Relaxed structures from a DFT study of these cases:
- tetrakis(dimethylamido)titanium adsorbed on a full inhibitor layer of aniline (bound by aniline + OH* → C6H6N* + H2O; 2.7 per nm²) on amorphous TiO2 with 4.1 OH per nm²
- the reaction O-H* + Ti(NMe2)4 → O-Ti(NMe2)3* + HNMe2 (Ti(NMe2)4 = tetrakis(dimethylamido)titanium) at a full inhibitor layer of aniline (bound by aniline + OH* → C6H6N* + H2O; 2.7 per nm²) on amorphous TiO2 with 4.1 OH per nm²
- the reaction [C6H5N]H* + Ti(NMe2)4 → [C6H5N]Ti(NMe2)3* + HNMe2 (Ti(NMe2)4 = tetrakis(dimethylamido)titanium) at a full inhibitor layer of aniline (bound by aniline + OH* → C6H6N* + H2O; 2.7 per nm²) on amorphous TiO2 with 4.1 OH per nm²
- tetrakis(dimethylamido)titanium adsorbed on a full inhibitor layer of aniline (bound by aniline + OH* → C6H6N* + H2O; 2.7 per nm²), less one molecule per cell, on amorphous TiO2 with 4.1 OH per nm²
- the reaction O-H* + Ti(NMe2)4 → O-Ti(NMe2)3* + HNMe2 (Ti(NMe2)4 = tetrakis(dimethylamido)titanium) at a full inhibitor layer of aniline (bound by aniline + OH* → C6H6N* + H2O; 2.7 per nm²), less one molecule per cell, on amorphous TiO2 with 4.1 OH per nm²
- the reaction [C6H6N]* + Ti(NMe2)4 → NMe2* + [C6H6N]Ti(NMe2)3 (Ti(NMe2)4 = tetrakis(dimethylamido)titanium) at a full inhibitor layer of aniline (bound by aniline + OH* → C6H6N* + H2O; 2.7 per nm²), less one molecule per cell, on amorphous TiO2 with 4.1 OH per nm²

They can include metastable forms and reference structures, such as a clean host or a free molecule. Learned potentials proposed many of the starting structures, and made any amorphous part.

A slab (C30H43N7O71Ti37), relaxed in r2SCAN+rVV10 with the first 47 atoms held:
188
Lattice="13 0 0 -6.5 11.2583 0 0 0 32.5" pbc="T T F"
O 7.145 3.862 6
O -3.152 5.491 6.403
O 4.19 3.112 6.476
O 3.922 0.177 6.751
Ti 8.773 4.061 6.781
O -2.293 8.465 6.923
O 9.6 2.466 7.042
Ti 5.65 3.967 7.07
Ti -2.344 6.75 7.476
Ti 3.905 1.723 7.724
O 5.365 5.664 7.66
Ti -2.189 10.043 7.885
O -0.652 6.258 7.987
Ti 9.406 1.253 8.396
O 8.118 4.448 8.43
O 4.618 8.38 8.356
O 4.009 11.092 8.418
O 5.609 2.754 8.466
O 7.615 0.843 8.588
O 2.293 1.978 8.579
O -0.467 9.516 8.633
O -3.709 9.711 8.83
Ti 5.281 6.845 9.042
O 4.681 0.531 9.054
O -3.212 6.684 9.059
O 7.301 7.459 9.077
O 1.489 4.777 9.332
O 6.505 10.214 9.358
Ti 4.756 9.804 9.48
Ti 6.247 1.338 9.596
Ti 8.244 5.801 9.605
Ti 0.101 5.889 9.558
Ti -5.105 9.102 9.731
O 9.809 2.031 9.945
O 3.756 6.204 9.909
Ti 1.299 1.832 10.098
Ti 0.307 9.35 10.187
O 2.165 9.78 10.227
O -0.526 1.768 10.281
O 6.402 5.481 10.282
O 0.693 7.411 10.531
Ti 2.87 4.807 10.566
O -1.097 5.112 10.661
O 4.293 3.589 10.766
O 5.373 8.192 10.752
O -0.17 11.157 10.923
O 1.778 0.325 10.963
O 6.78 2.58 11.065
Ti 10.989 1.421 11.2
O 8.916 5.052 11.16
O 1.811 3.087 11.332
O -1.349 8.961 11.341
O 4.392 10.726 11.27
O -4.415 8.677 11.4
Ti 5.803 4.265 11.452
Ti -2.441 4.945 11.845
Ti 2.669 10.128 11.952
O 1.948 5.521 12.104
O 8.785 0.71 12.163
O 10.689 3.049 12.163
Ti 1.5 7.301 12.292
Ti -2.885 8.55 12.292
O 4.657 5.578 12.374
Ti 5.052 7.498 12.353
O 3.119 8.129 12.362
O 0.947 9.349 12.435
O -2.41 6.76 12.533
Ti 2.169 0.071 12.726
Ti 7.457 1.839 12.664
Ti -0.74 10.392 12.669
O -2.701 10.513 12.761
O 6.772 6.935 12.956
O 11.945 1.183 13.107
Ti 1.89 3.393 13.208
O 6.353 3.898 13.321
O 6.263 0.763 13.457
O 2.19 1.644 13.547
O 5.438 8.948 13.469
O -5.611 10.302 13.474
O -2.155 4.767 13.805
O 0.436 6.918 13.835
Ti -1.448 2.986 13.88
O 0.267 3.652 13.927
H 0.154 5.989 13.882
Ti 5.475 10.791 13.926
O -3.775 8.171 14.023
Ti 7.27 8.296 13.992
O 8.381 2.569 14.132
O 3.536 10.52 14.081
O 3.258 4.031 14.228
Ti 4.774 4.98 14.211
O -0.975 9.361 14.2
Ti -2.92 6.453 14.418
O 4.355 6.671 14.731
H 7.16 0.307 14.963
Ti 7.488 4.155 15.024
O 8.556 5.587 14.973
O 10.781 2.425 15.397
Ti -0.299 8.242 15.41
O 1.512 8.79 15.42
O 7.877 0.28 15.628
O -1.691 6.956 15.583
O 6.704 7.922 15.619
O 5.913 4.718 15.693
H 2.089 6.186 15.677
Ti 2.784 9.989 15.665
N 6.079 10.984 15.749
Ti 9.056 1.865 15.806
H -0.174 5.195 15.897
H -4.547 9.73 15.94
C 0.816 0.303 16.13
H 5.986 10.044 16.143
C -4.509 10.793 16.145
Ti 4.987 7.374 16.346
C 3.219 0.122 16.403
O 4.123 8.942 16.428
H -2.393 10.761 16.358
C 0.901 1.656 16.454
H -0.002 2.253 16.479
O 8.156 3.192 16.535
C 1.753 5.78 16.623
C 3.298 1.478 16.693
C 2.134 2.233 16.738
H 10.949 0.338 16.823
C 0.485 5.229 16.752
H 4.258 1.949 16.879
N 9.933 0.333 16.974
H 2.185 3.286 16.973
H -0.296 10.093 17.014
N -0.682 9.152 17.081
H 8.222 7.097 17.271
N 3.939 6.264 17.619
C 2.652 5.762 17.706
H 7.411 5.603 17.764
H 7.282 9.234 17.797
H 5.567 3.96 18.042
H -0.952 4.268 18.034
C 0.044 4.689 17.956
H 7.523 0.257 18.132
C 7.612 6.635 18.052
H -1.493 6.847 18.113
N 6.361 7.381 18.234
C 9.652 0.481 18.344
C -1.344 8.983 18.281
C 6.664 8.775 18.575
C -1.726 7.708 18.725
H 5.745 9.351 18.697
C 8.336 0.434 18.826
H -1.384 11.085 18.753
H 11.714 0.764 18.889
C 2.195 5.183 18.913
C 0.913 4.674 19.039
H 8.187 6.635 18.984
H 6.847 3.352 19.1
C 5.802 3.69 19.075
C -1.646 10.089 19.096
Ti 4.933 6.444 19.229
C 10.692 0.719 19.255
H 5.164 2.838 19.356
H 2.332 7.978 19.498
H 7.243 8.827 19.506
H 2.87 5.108 19.765
C -2.36 7.553 19.946
H 0.602 4.243 19.984
N 5.592 4.816 19.97
C 8.073 0.627 20.174
H 3.053 9.429 20.223
H -2.621 6.554 20.28
C 2.904 8.35 20.35
C -2.3 9.923 20.306
H 7.048 0.578 20.523
N 4.173 7.66 20.452
C 10.417 0.908 20.602
C -2.656 8.653 20.747
H -2.535 10.796 20.905
C 9.107 0.871 21.07
H 11.235 1.094 21.289
C 5.888 4.479 21.342
H 2.297 8.202 21.254
H 6.939 4.179 21.46
H 5.982 7.641 21.523
H 5.15 9.203 21.5
C 4.994 8.116 21.55
H 5.27 3.637 21.688
H -3.151 8.521 21.702
H 5.696 5.325 22.004
H 8.896 1.024 22.121
H 4.541 7.885 22.525

A slab (C26H45N7O72Ti37), relaxed in r2SCAN+rVV10 with the first 47 atoms held:
187
Lattice="13 0 0 -6.5 11.2583 0 0 0 30" pbc="T T F"
O 7.145 3.862 6
O -3.152 5.491 6.403
O 4.19 3.112 6.476
O 3.922 0.177 6.751
Ti 8.773 4.061 6.781
O -2.293 8.465 6.923
O 9.6 2.466 7.042
Ti 5.65 3.967 7.07
Ti -2.344 6.75 7.475
Ti 3.905 1.723 7.724
O 5.365 5.664 7.66
Ti -2.189 10.043 7.885
O -0.652 6.258 7.987
Ti 9.406 1.253 8.396
O 8.118 4.448 8.43
O 4.618 8.38 8.356
O 4.009 11.092 8.418
O 5.609 2.754 8.466
O 7.615 0.843 8.588
O 2.293 1.978 8.579
O -0.467 9.516 8.633
O -3.709 9.711 8.83
Ti 5.281 6.845 9.042
O 4.681 0.531 9.054
O -3.212 6.684 9.059
O 7.301 7.459 9.077
O 1.489 4.777 9.332
O 6.505 10.214 9.357
Ti 4.756 9.804 9.48
Ti 6.247 1.338 9.596
Ti 8.244 5.801 9.605
Ti 0.101 5.889 9.558
Ti -5.105 9.102 9.731
O 9.809 2.031 9.945
O 3.756 6.204 9.909
Ti 1.299 1.832 10.098
Ti 0.307 9.35 10.187
O 2.165 9.78 10.227
O -0.526 1.768 10.281
O 6.402 5.481 10.282
O 0.693 7.411 10.531
Ti 2.87 4.807 10.566
O -1.097 5.112 10.661
O 4.293 3.589 10.766
O 5.373 8.192 10.752
O -0.17 11.157 10.923
O 1.778 0.325 10.963
O 6.803 2.565 11.095
Ti 10.981 1.416 11.193
O 8.882 5.037 11.16
O 1.808 3.086 11.337
O -1.357 8.971 11.293
O 4.404 10.712 11.276
Ti 5.816 4.226 11.424
O -4.361 8.77 11.426
Ti -2.464 4.957 11.819
Ti 2.665 10.16 11.948
O 10.707 3.053 12.114
O 1.945 5.53 12.09
O 8.828 0.745 12.155
O 4.663 5.601 12.304
Ti 1.535 7.311 12.28
O 3.132 8.152 12.296
Ti -2.807 8.594 12.334
Ti 5.045 7.507 12.353
O -2.441 6.77 12.514
O 0.948 9.36 12.461
Ti 2.154 0.056 12.72
Ti 7.527 1.88 12.739
Ti -0.712 10.447 12.665
O -2.669 10.63 12.726
O 6.792 6.956 12.98
O 11.897 1.179 13.128
Ti 1.812 3.367 13.212
O 6.209 3.864 13.33
O 6.361 0.716 13.527
O 5.441 8.943 13.508
O 2.098 1.619 13.563
O -5.612 10.302 13.557
O -2.269 4.737 13.747
Ti -1.527 3.001 13.865
O 0.187 3.683 13.918
O 0.622 6.932 13.927
Ti 5.441 10.791 13.924
H 0.351 6.005 14.033
Ti 7.303 8.311 14.004
O -1.187 9.168 14.005
O 3.489 10.486 14.035
O 8.402 2.719 14.1
Ti 4.668 4.993 14.107
O -3.795 8.166 14.067
O 3.179 4.003 14.222
Ti -2.927 6.422 14.41
O 4.128 6.735 14.5
Ti 7.388 4.238 14.97
O 8.593 5.571 15.071
H 7.183 0.508 15.187
Ti -0.345 8.218 15.283
O 10.693 2.513 15.411
O -1.541 6.751 15.443
O 5.841 5.107 15.536
O 1.324 9.007 15.556
O 6.705 7.945 15.691
Ti 2.759 10.08 15.662
O 7.971 0.454 15.758
N 5.969 11.064 15.783
Ti 4.98 7.368 15.997
Ti 9.06 2.025 16.115
C 0.671 0.418 16.223
H -0.092 2.42 16.199
H 5.916 10.12 16.178
O 4.028 8.904 16.272
C 0.771 1.798 16.386
O 7.688 3.199 16.423
H -4.794 9.808 16.416
H -3.429 8.262 16.5
C -4.712 10.884 16.504
H 11.03 0.316 16.59
H 2.2 6.816 16.556
O 10.055 0.316 16.831
C 1.966 2.375 16.796
C 2.988 0.203 16.898
H 2.024 3.45 16.92
C 3.083 1.584 17.04
N -0.885 8.679 17.118
H -2.656 10.823 17.093
H 4.018 2.043 17.343
H 0.045 6.04 17.487
C 2.179 6.258 17.488
C -3.179 7.99 17.517
H -2.123 4.173 17.556
H -0.056 8.923 17.649
N 4.59 6.445 17.655
H -1.303 2.618 17.787
C 0.97 5.821 18.011
H 7.844 7.341 17.97
C -1.866 8.194 17.967
H 0.326 10.806 17.977
H 5.384 5.995 18.102
N 9.601 2.568 18.155
C 10.906 3.261 18.166
C 3.388 5.989 18.157
H 8.598 4.423 18.366
C -4.154 7.483 18.362
H 6.392 9.725 18.367
H 4.655 9.478 18.535
H 7.355 1.045 18.71
H 1.756 8.594 18.843
H 7.659 3.027 18.892
C 8.661 3.451 18.864
C 0.788 11.223 18.88
C 5.52 9.958 18.998
N 11.84 0.136 19.106
H 0.913 0.444 19.081
Ti 10.001 0.683 19.091
H -1.85 3.566 19.189
C 0.928 5.107 19.205
N 2.096 10.667 19.159
C 3.334 5.235 19.342
C -1.58 7.884 19.309
H -0.022 1.856 19.542
C 0.027 0.77 19.638
H -0.021 4.792 19.619
C 2.077 9.301 19.622
C -3.856 7.172 19.684
H -0.568 8.021 19.676
H 0.094 11.069 19.72
H 9.007 3.609 19.889
C 2.12 4.809 19.857
H 4.26 5.002 19.858
H 3.07 8.985 19.945
H 5.703 9.488 19.977
C -2.56 7.381 20.15
H 8.38 6.778 20.344
H 1.396 9.186 20.478
H 0.185 0.518 20.698
H 2.105 4.237 20.778
N 9.787 1.367 20.894
H -1.386 2.421 20.967
H -2.308 7.147 21.179
H 7.959 0.426 21.329
C 10.712 2.263 21.554
C 8.624 1.183 21.735
H 10.259 3.249 21.748
H 8.053 2.119 21.849
H 11.02 1.859 22.53
H 8.921 0.871 22.747

A slab (C26H45N7O72Ti37), relaxed in r2SCAN+rVV10 with the first 47 atoms held:
187
Lattice="13 0 0 -6.5 11.2583 0 0 0 30" pbc="T T F"
O 7.145 3.862 6
O -3.152 5.491 6.403
O 4.19 3.112 6.476
O 3.922 0.177 6.751
Ti 8.773 4.061 6.781
O -2.293 8.465 6.923
O 9.6 2.466 7.042
Ti 5.65 3.967 7.07
Ti -2.344 6.75 7.475
Ti 3.905 1.723 7.724
O 5.365 5.664 7.66
Ti -2.189 10.043 7.885
O -0.652 6.258 7.987
Ti 9.406 1.253 8.396
O 8.118 4.448 8.43
O 4.618 8.38 8.356
O 4.009 11.092 8.418
O 5.609 2.754 8.466
O 7.615 0.843 8.588
O 2.293 1.978 8.579
O -0.467 9.516 8.633
O -3.709 9.711 8.83
Ti 5.281 6.845 9.042
O 4.681 0.531 9.054
O -3.212 6.684 9.059
O 7.301 7.459 9.077
O 1.489 4.777 9.332
O 6.505 10.214 9.357
Ti 4.756 9.804 9.48
Ti 6.247 1.338 9.596
Ti 8.244 5.801 9.605
Ti 0.101 5.889 9.558
Ti -5.105 9.102 9.731
O 9.809 2.031 9.945
O 3.756 6.204 9.909
Ti 1.299 1.832 10.098
Ti 0.307 9.35 10.187
O 2.165 9.78 10.227
O -0.526 1.768 10.281
O 6.402 5.481 10.282
O 0.693 7.411 10.531
Ti 2.87 4.807 10.566
O -1.097 5.112 10.661
O 4.293 3.589 10.766
O 5.373 8.192 10.752
O -0.17 11.157 10.923
O 1.778 0.325 10.963
O 6.804 2.569 11.084
Ti 10.985 1.415 11.193
O 8.889 5.036 11.159
O 1.803 3.095 11.324
O -1.362 8.975 11.295
O 4.399 10.713 11.276
Ti 5.816 4.232 11.427
O -4.362 8.772 11.423
Ti -2.461 4.953 11.825
Ti 2.666 10.165 11.954
O 10.704 3.051 12.118
O 1.951 5.52 12.104
O 8.818 0.748 12.155
O 4.682 5.605 12.327
Ti 1.535 7.312 12.282
O 3.133 8.144 12.314
Ti -2.817 8.597 12.337
Ti 5.063 7.511 12.363
O -2.447 6.77 12.517
O 0.945 9.358 12.461
Ti 2.151 0.07 12.723
Ti 7.522 1.895 12.732
Ti -0.721 10.445 12.652
O -2.675 10.632 12.725
O 6.804 6.985 12.994
O 11.932 1.182 13.112
Ti 1.828 3.405 13.194
O 6.246 3.863 13.314
O 6.346 0.732 13.503
O 2.131 1.651 13.536
O 5.44 8.948 13.531
O -5.594 10.321 13.591
O -2.258 4.734 13.764
Ti -1.511 2.987 13.86
O 0.213 3.669 13.942
O 0.595 6.926 13.914
Ti 5.432 10.8 13.947
H 0.342 5.995 14.026
Ti 7.292 8.331 14.049
O -1.194 9.167 13.997
O 3.471 10.478 14.024
O 8.4 2.701 14.121
Ti 4.691 4.979 14.14
O -3.8 8.174 14.068
O 3.187 4.01 14.239
Ti -2.94 6.427 14.401
O 4.176 6.717 14.552
H 7.216 0.543 15.017
Ti 7.419 4.209 14.98
O 8.559 5.598 15.039
Ti -0.372 8.213 15.278
O 10.723 2.403 15.364
H 0.669 2.022 15.518
O -1.577 6.772 15.468
O 1.323 8.982 15.531
O 5.835 4.931 15.581
Ti 2.692 10.112 15.641
O 7.945 0.467 15.663
O 6.683 7.93 15.725
N 5.896 10.957 15.79
Ti 4.938 7.456 16.045
Ti 9.093 2.006 16.137
H 5.516 10.098 16.2
C 1.023 1.423 16.343
O 3.983 8.965 16.353
O 7.817 3.236 16.481
H -3.451 8.348 16.516
C 0.432 0.179 16.586
O 9.744 0.262 17.028
H 2.463 2.876 16.965
H 2.181 7.146 16.967
H 10.14 4.765 17.143
N -0.88 8.749 17.1
C 2.028 1.902 17.166
H 10.682 0.213 17.256
H -1.006 3.235 17.296
C -3.185 8.114 17.539
H -0.051 9.035 17.608
H 6.328 0.049 17.651
N 4.647 6.435 17.657
C -5.621 10.685 17.683
C 2.225 6.438 17.789
H 11.784 1.588 17.889
H 5.912 2.441 17.888
H 5.443 5.863 17.924
H 6.946 9.708 17.869
C -1.509 2.621 18.049
N 10.032 2.813 17.981
H 0.097 6.316 17.994
H 7.851 7.458 18.032
C -1.87 8.347 17.976
C 9.801 4.271 18.062
H 8.747 4.499 18.197
C 3.479 5.99 18.246
C 2.467 1.148 18.252
C 1.055 5.97 18.369
C -4.15 7.641 18.414
C -4.61 11.165 18.502
C 6.744 0.055 18.664
H 0.988 10.517 18.736
H 3.252 1.528 18.894
C 6.369 2.409 18.883
H -2.631 4.707 18.89
H 2.908 9.947 18.922
N 7.342 1.333 18.972
H -1.114 2.922 19.028
H 6.838 3.38 19.057
H 4.643 9.806 19.176
C 3.506 5.057 19.297
C -1.588 8.142 19.341
H -4.262 10.552 19.326
C 1.096 5.061 19.422
H -0.57 11.076 19.363
Ti 9.125 1.709 19.487
H 5.571 2.269 19.626
C 3.703 10.137 19.64
H 4.466 4.7 19.657
H -0.578 8.315 19.701
C -3.856 7.428 19.757
C 2.33 4.606 19.876
H 0.178 4.715 19.879
N 10.27 0.277 20.022
C -2.568 7.697 20.215
H 8.38 7.072 20.439
H 12.318 0.209 20.51
H 3.53 9.501 20.519
H 2.379 3.89 20.689
H -1.956 3.55 20.803
N 9.025 2.945 20.934
C 11.354 0.481 20.965
H 11.414 1.519 21.286
H 9.929 4.808 21.325
H -2.319 7.55 21.261
H 7.006 2.607 21.418
C 10.148 3.734 21.398
H 7.522 4.303 21.549
C 7.833 3.257 21.697
H 4.722 11.12 21.863
H 10.388 3.509 22.447
H 8.019 3.122 22.771

A slab (C26H45N7O72Ti37), relaxed in r2SCAN+rVV10 with the first 47 atoms held:
187
Lattice="13 0 0 -6.5 11.2583 0 0 0 30" pbc="T T F"
O 7.145 3.862 6
O -3.152 5.491 6.403
O 4.19 3.112 6.476
O 3.922 0.177 6.751
Ti 8.773 4.061 6.781
O -2.293 8.465 6.923
O 9.6 2.466 7.042
Ti 5.65 3.967 7.069
Ti -2.344 6.75 7.475
Ti 3.905 1.723 7.724
O 5.365 5.664 7.66
Ti -2.189 10.043 7.885
O -0.652 6.258 7.987
Ti 9.406 1.253 8.396
O 8.118 4.448 8.43
O 4.618 8.38 8.356
O 4.009 11.092 8.418
O 5.609 2.754 8.466
O 7.615 0.843 8.588
O 2.293 1.978 8.579
O -0.467 9.516 8.633
O -3.709 9.711 8.83
Ti 5.281 6.845 9.042
O 4.681 0.531 9.054
O -3.212 6.684 9.059
O 7.301 7.459 9.077
O 1.489 4.777 9.332
O 6.505 10.214 9.357
Ti 4.756 9.804 9.48
Ti 6.247 1.338 9.596
Ti 8.244 5.801 9.605
Ti 0.101 5.889 9.558
Ti -5.105 9.102 9.731
O 9.809 2.031 9.945
O 3.756 6.204 9.909
Ti 1.299 1.832 10.098
Ti 0.307 9.35 10.187
O 2.165 9.78 10.227
O -0.526 1.768 10.281
O 6.402 5.481 10.282
O 0.693 7.411 10.531
Ti 2.87 4.807 10.566
O -1.097 5.112 10.661
O 4.293 3.589 10.766
O 5.373 8.192 10.752
O -0.17 11.157 10.923
O 1.778 0.325 10.963
O 6.793 2.581 11.057
Ti 10.988 1.418 11.197
O 8.901 5.046 11.16
O 1.807 3.086 11.336
O -1.353 8.969 11.335
O 4.395 10.719 11.277
Ti 5.81 4.253 11.436
O -4.388 8.7 11.406
Ti -2.454 4.947 11.833
Ti 2.66 10.157 11.959
O 10.701 3.048 12.138
O 1.962 5.527 12.097
O 8.783 0.737 12.156
Ti 1.534 7.309 12.285
O 3.142 8.139 12.339
Ti -2.862 8.564 12.316
O 4.695 5.605 12.356
Ti 5.065 7.512 12.367
O -2.415 6.761 12.536
O 0.953 9.353 12.457
Ti 2.147 0.067 12.728
Ti 7.456 1.868 12.677
Ti -0.745 10.4 12.67
O -2.709 10.553 12.747
O 6.82 6.983 12.975
O 11.928 1.186 13.11
Ti 1.843 3.381 13.208
O 6.328 3.887 13.298
O 6.25 0.775 13.443
O -5.615 10.285 13.509
O 2.114 1.633 13.568
O 5.435 8.915 13.579
O -2.257 4.731 13.779
Ti -1.477 2.987 13.872
O 0.221 3.712 13.909
O 0.569 6.934 13.893
Ti 5.431 10.797 13.947
H 0.322 6.001 14.005
Ti 7.31 8.32 14.027
O 3.483 10.488 14.024
O 8.374 2.62 14.128
O -3.764 8.18 14.057
O -1.066 9.3 14.139
O 3.238 4.002 14.197
Ti 4.744 4.957 14.176
Ti -2.908 6.422 14.419
O 4.27 6.673 14.642
H 7.125 0.391 14.889
Ti 7.475 4.184 15.018
O 8.544 5.622 15.023
O 10.724 2.456 15.388
Ti -0.303 8.222 15.362
O 7.865 0.357 15.527
O -1.571 6.814 15.498
O 5.874 4.737 15.639
O 1.435 8.871 15.596
O 6.762 7.932 15.728
Ti 2.738 10.09 15.659
N 5.984 11.107 15.729
Ti 9.026 1.895 15.841
Ti 5.013 7.529 16.089
C 0.658 0.503 16.176
H -0.235 2.441 16.298
H -4.704 9.943 16.29
H 5.771 10.281 16.288
C 0.684 1.88 16.392
O 4.083 9.048 16.372
C -4.678 11.02 16.406
O 8.072 3.221 16.522
H -3.326 8.29 16.573
C 2.997 0.393 16.794
C 1.858 2.509 16.783
O 9.725 0.355 16.897
C 3.022 1.773 16.97
H 1.861 3.58 16.953
H -2.61 11.056 16.955
N -0.782 8.813 17.162
H 3.938 2.273 17.263
H 2.301 7.382 17.293
H 10.552 0.41 17.432
H 10.288 4.521 17.358
C -3.095 8.215 17.627
N 4.772 6.471 17.673
H 0.026 9.186 17.652
H -1.301 3.605 17.926
H 5.576 5.884 17.88
C 2.368 6.557 17.995
C -1.791 8.502 18.061
C -2.204 4.127 18.249
H 7.914 7.673 18.162
C 3.623 5.992 18.281
H 0.691 11.199 18.315
H 0.259 6.506 18.354
H 7.446 1.675 18.497
C -4.089 7.883 18.534
H 5.859 9.869 18.539
C 1.219 6.061 18.594
H 8.072 4.188 18.685
H 0.612 0.677 18.817
H -1.908 4.997 18.855
N 9.936 3.242 19.003
H 4.143 9.809 18.982
C 7.355 0.741 19.055
N 11.543 0.44 19.213
C 3.678 4.917 19.183
C 5.104 10.249 19.246
H 4.639 4.463 19.406
C -1.537 8.475 19.444
C -0.151 1.014 19.526
H -0.179 2.107 19.473
C 8.754 3.923 19.504
C 1.286 5.001 19.495
H 6.448 0.798 19.676
C 2.523 4.434 19.78
H -0.537 8.703 19.8
N 8.531 0.488 19.853
Ti 10.111 1.573 19.9
C -3.821 7.844 19.899
H 0.385 4.623 19.963
H 9.024 4.846 20.036
H 1.763 9.659 20.009
H 8.202 3.282 20.205
H 5.402 9.872 20.238
C -2.539 8.151 20.345
H 0.177 0.731 20.537
H 2.591 3.598 20.468
H 8.396 7.593 20.605
C 1.886 10.55 20.648
H 2.765 10.378 21.272
H 1.008 10.602 21.31
H -2.315 8.14 21.405
H 10.461 4.057 21.642
N 10.657 1.969 21.697
H 4.616 11.208 22.064
C 10.743 3.262 22.333
C 11.064 0.908 22.589
H -1.232 3.467 22.681
H 12.061 1.101 23.01
H 10.087 3.327 23.215
H 10.37 0.789 23.435

A slab (C18H21N3O72Ti36), relaxed in r2SCAN+rVV10 with the first 47 atoms held:
150
Lattice="13 0 0 -6.5 11.2583 0 0 0 30" pbc="T T F"
O 7.145 3.862 6
O -3.152 5.491 6.403
O 4.19 3.112 6.476
O 3.922 0.177 6.751
Ti 8.773 4.061 6.781
O -2.293 8.465 6.923
O 9.6 2.466 7.042
Ti 5.65 3.967 7.07
Ti -2.344 6.75 7.475
Ti 3.905 1.723 7.724
O 5.365 5.664 7.66
Ti -2.189 10.043 7.885
O -0.652 6.258 7.987
Ti 9.406 1.253 8.396
O 8.118 4.448 8.43
O 4.618 8.38 8.356
O 4.009 11.092 8.418
O 5.609 2.754 8.466
O 7.615 0.843 8.588
O 2.293 1.978 8.579
O -0.467 9.516 8.633
O -3.709 9.711 8.83
Ti 5.281 6.845 9.042
O 4.681 0.531 9.054
O -3.212 6.684 9.059
O 7.301 7.459 9.077
O 1.489 4.777 9.332
O 6.505 10.214 9.357
Ti 4.756 9.804 9.48
Ti 6.247 1.338 9.596
Ti 8.244 5.801 9.605
Ti 0.101 5.889 9.558
Ti -5.105 9.102 9.731
O 9.809 2.031 9.945
O 3.756 6.204 9.909
Ti 1.299 1.832 10.098
Ti 0.307 9.35 10.187
O 2.165 9.78 10.227
O -0.526 1.768 10.281
O 6.402 5.481 10.282
O 0.693 7.411 10.531
Ti 2.87 4.807 10.566
O -1.097 5.112 10.661
O 4.293 3.589 10.766
O 5.373 8.192 10.752
O -0.17 11.157 10.923
O 1.778 0.325 10.963
O 6.785 2.574 11.06
Ti 10.989 1.418 11.193
O 8.902 5.039 11.157
O 1.806 3.087 11.334
O -1.368 8.973 11.312
O 4.389 10.724 11.271
Ti 5.81 4.256 11.437
O -4.389 8.718 11.415
Ti -2.454 4.949 11.833
Ti 2.661 10.154 11.954
O 10.712 3.046 12.142
O 1.969 5.525 12.099
O 8.77 0.732 12.156
Ti 1.528 7.308 12.286
O 3.138 8.145 12.349
Ti -2.855 8.573 12.322
O 4.702 5.607 12.353
Ti 5.062 7.52 12.373
O 0.946 9.35 12.448
O -2.429 6.763 12.533
Ti 2.142 0.077 12.732
Ti 7.435 1.849 12.676
Ti -0.75 10.399 12.658
O -2.714 10.578 12.732
O 6.81 6.993 12.981
O 11.941 1.174 13.121
Ti 1.856 3.395 13.205
O 6.337 3.884 13.301
O 6.246 0.754 13.464
O 2.116 1.646 13.565
O 5.437 8.945 13.574
O -5.612 10.303 13.555
O -2.249 4.736 13.78
Ti -1.457 2.997 13.868
O 0.237 3.725 13.911
O 0.54 6.91 13.868
H 0.31 5.972 13.98
Ti 7.311 8.326 14.035
O 3.485 10.516 14.024
Ti 5.449 10.81 13.98
O 8.364 2.6 14.127
O -3.774 8.18 14.064
O -1.124 9.241 14.067
O 3.255 4.009 14.194
Ti 4.761 4.959 14.174
Ti -2.917 6.423 14.418
O 4.294 6.682 14.621
H 7.066 0.365 15.015
Ti 7.484 4.174 15.036
O 8.531 5.623 15.004
Ti -0.335 8.221 15.332
O 10.747 2.445 15.369
O -1.595 6.821 15.518
O 1.411 8.866 15.504
O 7.836 0.342 15.614
O 5.883 4.72 15.647
Ti 2.718 10.077 15.628
O 6.753 7.962 15.734
Ti 9.033 1.886 15.794
N 5.994 11.118 15.81
Ti 5 7.535 16.089
C 0.67 0.552 16.216
H -4.607 10.042 16.176
H 5.977 10.195 16.248
C -4.623 11.113 16.336
O 4.053 9.04 16.359
C 0.652 1.919 16.495
H -0.287 2.454 16.477
O 8.141 3.216 16.533
H -3.333 8.293 16.601
C 3.048 0.518 16.674
O 9.842 0.365 16.804
H 10.822 0.361 16.794
C 1.828 2.581 16.828
H -2.53 11.211 16.757
C 3.031 1.89 16.904
H 1.799 3.643 17.042
N -0.789 8.938 17.08
H 3.944 2.418 17.154
H 2.264 7.371 17.173
H 0.019 9.374 17.514
N 4.716 6.45 17.636
C -3.088 8.371 17.651
H 5.507 5.854 17.869
C 2.309 6.584 17.917
C -1.784 8.729 18.024
C 3.551 6.018 18.252
H 0.195 6.587 18.254
H 7.933 7.895 18.285
C 1.145 6.138 18.525
C -4.066 8.161 18.608
C 3.58 4.994 19.211
C -1.509 8.886 19.394
H 4.531 4.544 19.477
C 1.184 5.125 19.48
H -0.505 9.162 19.701
C 2.409 4.557 19.813
H 0.272 4.78 19.949
C -3.78 8.31 19.961
C -2.494 8.678 20.344
H 2.457 3.761 20.546
H -4.55 8.151 20.706
H -2.255 8.804 21.394
